Relaxed structures from a DFT study of one Bi atom on free-standing monolayer 1H-MoS2 with two neighbouring S vacancies in the upper face

They can include metastable forms and reference structures, such as a clean host or a free molecule. Learned potentials proposed many of the starting structures, and made any amorphous part.

A slab (BiMo27S52, net moment 1 μB), relaxed in r2SCAN+rVV10:
80
Lattice="14.2758 8.2421 0 -14.2758 8.2421 0 0 0 17" pbc="T T F"
S -0.794 1.415 6.58
S 2.378 1.413 6.663
S -5.554 4.146 6.707
S -2.396 4.132 6.654
S 0.809 4.12 6.667
S 3.968 4.137 6.722
S 7.136 4.135 6.728
S -10.302 6.885 6.688
S -7.131 6.892 6.719
S -3.964 6.892 6.719
S -0.792 6.892 6.71
S 2.378 6.88 6.724
S 5.545 6.883 6.725
S 8.712 6.882 6.701
S 11.903 6.881 6.665
S -8.724 9.64 6.723
S -5.547 9.639 6.735
S -2.372 9.643 6.734
S 0.791 9.637 6.734
S 3.963 9.628 6.728
S 7.136 9.635 6.712
S 10.309 9.658 6.652
S -3.956 12.383 6.73
S -0.781 12.393 6.731
S 2.374 12.376 6.709
S 5.553 12.378 6.717
S 0.753 15.14 6.715
Mo -2.337 2.283 8.164
Mo 0.736 2.264 8.17
Mo -0.796 5.018 8.224
Mo -11.91 7.806 8.201
Mo 10.323 7.82 8.22
Mo 13.444 7.917 8.18
Mo 3.95 2.306 8.268
Mo -3.958 5.042 8.257
Mo 2.369 5.034 8.267
Mo -7.135 5.056 8.27
Mo 5.548 5.052 8.283
Mo 8.727 5.061 8.274
Mo -8.729 7.802 8.268
Mo -5.548 7.8 8.283
Mo -2.376 7.798 8.278
Mo 0.792 7.792 8.279
Mo 3.961 7.795 8.284
Mo 7.141 7.805 8.269
Mo -7.14 10.549 8.288
Mo 5.557 10.547 8.276
Mo -3.96 10.556 8.291
Mo -0.788 10.56 8.291
Mo 2.38 10.553 8.283
Mo 8.74 10.554 8.253
Mo -2.373 13.326 8.274
Mo 0.824 13.314 8.27
Mo 3.957 13.3 8.265
S 2.274 1.368 9.783
S 0.737 4.044 9.774
S -5.539 4.133 9.818
S -2.337 4.057 9.77
S 3.95 4.129 9.832
S 7.142 4.145 9.838
S -0.793 6.841 9.811
S -10.347 6.894 9.801
S -7.144 6.884 9.83
S -3.955 6.866 9.83
S 2.368 6.863 9.835
S 5.557 6.888 9.835
S 8.75 6.909 9.808
S 11.914 6.97 9.783
S -8.743 9.629 9.83
S -5.55 9.632 9.843
S -2.374 9.632 9.843
S 0.795 9.627 9.839
S 3.97 9.633 9.837
S 7.161 9.637 9.822
S 10.398 9.636 9.767
S -3.958 12.403 9.834
S -0.776 12.428 9.832
S 2.388 12.402 9.839
S 5.55 12.386 9.824
Bi 0.668 15.349 10.42

A slab (BiMo27S52, net moment 1 μB), relaxed in r2SCAN+rVV10:
80
Lattice="14.2758 8.2421 0 -14.2758 8.2421 0 0 0 17" pbc="T T F"
Bi -0.866 1.361 5.621
S 2.424 1.403 8.111
S 11.927 6.89 8.146
S 0.785 15.112 8.071
S -0.805 1.361 8.19
S -5.556 4.135 8.245
S -2.398 4.133 8.181
S 0.82 4.14 8.163
S -10.295 6.892 8.157
S -7.132 6.889 8.247
S -0.79 6.887 8.234
S 2.394 6.884 8.25
S 0.796 9.625 8.246
S 10.296 9.641 8.193
S -0.775 12.367 8.197
S 2.363 12.364 8.184
S 5.559 12.369 8.231
S 3.987 4.131 8.252
S 7.148 4.137 8.273
S -3.968 6.891 8.252
S 5.564 6.878 8.273
S 8.739 6.883 8.256
S -8.712 9.641 8.25
S -5.548 9.636 8.272
S -2.375 9.633 8.256
S 3.969 9.623 8.255
S 7.139 9.624 8.257
S -3.957 12.377 8.253
Mo 0.811 2.244 9.626
Mo -11.958 7.805 9.616
Mo -0.758 16.004 9.628
Mo -2.37 2.277 9.689
Mo -0.789 5.008 9.742
Mo 3.935 13.31 9.739
Mo 0.788 13.359 9.688
Mo 3.939 2.278 9.78
Mo -3.957 5.041 9.786
Mo 2.377 5.03 9.781
Mo 5.556 5.044 9.826
Mo -7.144 5.054 9.797
Mo 8.749 5.058 9.817
Mo -8.745 7.8 9.778
Mo -5.552 7.796 9.817
Mo -2.372 7.794 9.804
Mo 0.799 7.789 9.799
Mo 3.969 7.797 9.82
Mo 7.158 7.801 9.819
Mo 10.375 7.82 9.763
Mo -7.139 10.546 9.825
Mo 8.74 10.543 9.796
Mo -3.95 10.554 9.819
Mo -0.778 10.56 9.797
Mo 2.373 10.559 9.79
Mo 5.553 10.55 9.806
Mo -2.332 13.326 9.761
S 0.759 4.006 11.265
S -5.544 4.135 11.349
S -2.332 4.054 11.296
S -0.784 6.831 11.331
S -10.445 6.905 11.258
S 8.792 6.906 11.35
S -12.073 9.51 11.275
S 10.409 9.626 11.321
S 5.513 12.406 11.332
S -0.735 12.471 11.309
S 2.332 12.468 11.293
S -2.204 15.207 11.299
S 3.937 4.101 11.354
S 7.153 4.139 11.379
S -7.169 6.883 11.356
S -3.953 6.864 11.36
S 2.371 6.854 11.358
S 5.562 6.884 11.378
S -8.762 9.613 11.355
S -5.543 9.63 11.377
S -2.356 9.636 11.364
S 0.799 9.635 11.353
S 3.957 9.649 11.363
S 7.154 9.64 11.365
S -3.909 12.411 11.352

A slab (BiMo27S52, net moment 1 μB), relaxed in r2SCAN+rVV10:
80
Lattice="14.2758 8.2421 0 -14.2758 8.2421 0 0 0 17" pbc="T T F"
Bi 0.711 15.081 5.621
S -0.81 1.387 8.073
S 2.411 1.424 8.109
S 11.92 6.908 8.148
S -5.556 4.142 8.247
S -2.401 4.129 8.184
S 0.807 4.148 8.157
S 3.979 4.143 8.25
S -10.296 6.906 8.163
S -7.132 6.898 8.249
S -0.799 6.896 8.23
S 2.386 6.888 8.246
S 0.789 9.627 8.243
S 10.31 9.653 8.198
S -0.796 12.357 8.19
S 2.37 12.361 8.178
S 5.555 12.38 8.233
S 0.763 15.125 8.191
S 7.143 4.146 8.273
S -3.972 6.891 8.255
S 5.559 6.886 8.271
S 8.729 6.893 8.253
S -5.552 9.645 8.273
S -2.387 9.635 8.255
S 3.971 9.625 8.251
S 7.143 9.635 8.256
S -8.719 9.653 8.251
S -3.959 12.392 8.255
Mo 0.763 2.253 9.618
Mo 13.475 7.849 9.631
Mo -11.946 7.853 9.623
Mo -2.324 2.272 9.69
Mo -0.796 5.019 9.738
Mo 0.771 13.308 9.685
Mo 3.928 13.319 9.741
Mo 3.927 2.297 9.779
Mo -3.959 5.041 9.791
Mo 2.369 5.035 9.778
Mo -7.145 5.063 9.798
Mo 5.55 5.053 9.825
Mo 8.742 5.071 9.817
Mo -8.746 7.81 9.779
Mo -5.554 7.804 9.819
Mo -2.378 7.799 9.805
Mo 0.791 7.794 9.796
Mo 3.963 7.801 9.816
Mo 7.152 7.81 9.818
Mo 10.363 7.826 9.762
Mo -7.144 10.556 9.825
Mo -3.955 10.564 9.818
Mo -0.79 10.562 9.795
Mo 2.374 10.56 9.784
Mo 5.55 10.557 9.804
Mo 8.743 10.554 9.797
Mo -2.329 13.339 9.762
S 2.183 1.3 11.275
S 0.743 4.013 11.259
S -2.326 4.053 11.294
S -0.79 6.838 11.331
S -10.445 6.922 11.261
S 12.058 6.995 11.297
S 0.795 9.639 11.348
S 10.419 9.637 11.31
S -3.913 12.426 11.349
S 5.509 12.414 11.33
S -0.75 12.464 11.32
S 2.33 12.459 11.294
S -5.547 4.141 11.353
S 3.93 4.113 11.354
S 7.147 4.149 11.379
S -7.17 6.892 11.357
S -3.956 6.868 11.362
S 2.363 6.859 11.355
S 5.555 6.892 11.376
S 8.781 6.917 11.352
S -8.771 9.625 11.353
S -5.548 9.641 11.377
S -2.365 9.641 11.364
S 7.154 9.649 11.364
S 3.954 9.652 11.359

A slab (BiMo27S52, net moment 1 μB), relaxed in r2SCAN+rVV10:
80
Lattice="14.2758 8.2421 0 -14.2758 8.2421 0 0 0 17" pbc="T T F"
Bi 0.259 1.004 6.148
S -1.966 1.854 6.246
S 0.833 4.057 7.494
S -2.503 4.268 7.489
S 11.93 6.893 7.455
S 10.057 9.62 7.536
S 0.844 15.053 7.479
S -10.227 6.84 7.626
S -0.792 6.906 7.6
S -11.664 9.584 7.564
S -0.754 12.342 7.605
S 2.392 12.324 7.637
S -5.616 4.143 7.681
S 4.025 4.097 7.694
S 2.404 6.844 7.666
S 5.559 6.847 7.724
S 8.696 6.841 7.653
S -7.13 6.88 7.738
S -4.001 6.919 7.683
S -8.662 9.615 7.743
S -5.542 9.631 7.743
S -2.375 9.63 7.683
S 0.804 9.608 7.673
S 3.965 9.592 7.713
S 7.076 9.601 7.706
S -7.121 12.349 7.738
S 5.561 12.339 7.712
S -3.946 12.367 7.677
Mo -2.427 2.264 8.786
Mo 13.524 7.927 8.846
Mo 0.79 2.089 8.909
Mo -0.798 4.975 9.03
Mo -11.9 7.726 9.055
Mo 10.378 7.807 9.079
Mo -2.295 13.345 9.138
Mo 0.819 13.325 9.115
Mo -3.985 5.048 9.187
Mo 2.369 4.968 9.173
Mo -2.367 7.777 9.216
Mo 0.793 7.752 9.2
Mo -0.773 10.545 9.218
Mo 2.37 10.525 9.241
Mo 8.685 10.538 9.224
Mo -5.511 13.295 9.249
Mo 3.949 13.275 9.215
Mo -7.149 5.039 9.278
Mo 5.561 5.024 9.284
Mo -8.728 7.779 9.277
Mo -5.542 7.796 9.292
Mo 3.959 7.757 9.263
Mo 7.154 7.778 9.261
Mo -10.285 10.511 9.259
Mo -7.112 10.535 9.312
Mo 5.534 10.517 9.282
Mo -3.928 10.554 9.262
S -2.31 3.945 10.534
S 0.695 3.888 10.552
S 12.171 7.072 10.565
S -12.107 9.481 10.635
S 10.492 9.636 10.58
S -0.784 6.74 10.695
S -10.439 6.864 10.749
S 8.852 6.922 10.748
S -0.735 12.478 10.715
S -5.521 4.115 10.798
S 3.91 4.099 10.803
S 7.182 4.15 10.841
S -3.92 6.839 10.796
S 2.339 6.785 10.763
S -7.147 6.867 10.845
S 5.562 6.864 10.829
S -2.334 9.614 10.79
S 0.783 9.586 10.777
S 3.932 9.599 10.824
S 7.155 9.606 10.824
S -3.856 12.444 10.764
S 2.325 12.433 10.751
S 5.514 12.37 10.815
S -8.738 9.604 10.852
S -5.5 9.635 10.851

A slab (BiMo27S52, net moment 1 μB), relaxed in r2SCAN+rVV10:
80
Lattice="14.2758 8.2421 0 -14.2758 8.2421 0 0 0 17" pbc="T T F"
S -0.873 3.158 5.517
Bi -0.554 1.211 6.728
S 2.311 1.349 8.242
S -2.363 4.033 8.326
S -5.539 4.097 8.346
S 0.804 4.067 8.314
S -0.787 6.834 8.349
S -10.315 6.861 8.279
S 11.938 6.915 8.265
S 10.4 9.593 8.309
S -0.771 12.337 8.311
S 2.354 12.335 8.303
S 5.561 12.333 8.337
S 0.719 15.125 8.275
S 3.973 4.093 8.365
S -3.956 6.834 8.361
S 2.389 6.83 8.368
S 5.566 6.841 8.381
S -7.135 6.853 8.353
S 8.75 6.853 8.362
S -8.739 9.604 8.358
S -5.547 9.597 8.374
S -2.371 9.591 8.365
S 0.797 9.582 8.361
S 3.974 9.583 8.363
S 7.166 9.587 8.357
S -7.125 12.344 8.378
S -3.941 12.353 8.36
Mo 13.443 7.921 9.749
Mo -2.23 2.167 9.816
Mo 0.665 2.178 9.775
Mo -11.969 7.75 9.765
Mo 0.793 13.316 9.82
Mo -7.136 5.014 9.899
Mo -3.945 4.983 9.901
Mo -0.785 4.956 9.866
Mo 2.375 4.98 9.912
Mo 5.557 5.005 9.932
Mo -2.368 7.749 9.915
Mo 0.798 7.745 9.915
Mo -8.755 7.762 9.888
Mo -5.548 7.754 9.92
Mo 3.971 7.755 9.929
Mo 7.169 7.765 9.923
Mo 10.385 7.785 9.881
Mo -10.368 10.489 9.885
Mo -7.145 10.507 9.924
Mo -3.947 10.52 9.921
Mo -0.778 10.522 9.908
Mo 2.378 10.522 9.902
Mo 5.567 10.51 9.906
Mo 8.776 10.509 9.892
Mo -5.519 13.269 9.922
Mo -2.313 13.303 9.869
Mo 3.937 13.275 9.854
S 0.746 3.943 11.396
S -2.316 3.963 11.409
S -0.786 6.79 11.45
S -10.434 6.859 11.391
S -12.12 9.483 11.369
S 10.465 9.605 11.42
S -0.734 12.429 11.425
S 2.346 12.423 11.415
S 5.526 12.362 11.435
S -2.156 15.205 11.398
S -5.535 4.088 11.452
S 3.942 4.055 11.467
S -7.165 6.845 11.457
S -3.95 6.816 11.467
S 2.374 6.816 11.476
S 5.57 6.847 11.483
S 8.795 6.87 11.463
S -8.78 9.584 11.453
S -5.546 9.593 11.475
S -2.36 9.597 11.47
S 0.802 9.596 11.464
S 3.97 9.611 11.467
S 7.182 9.609 11.461
S -7.118 12.341 11.48
S -3.896 12.382 11.454
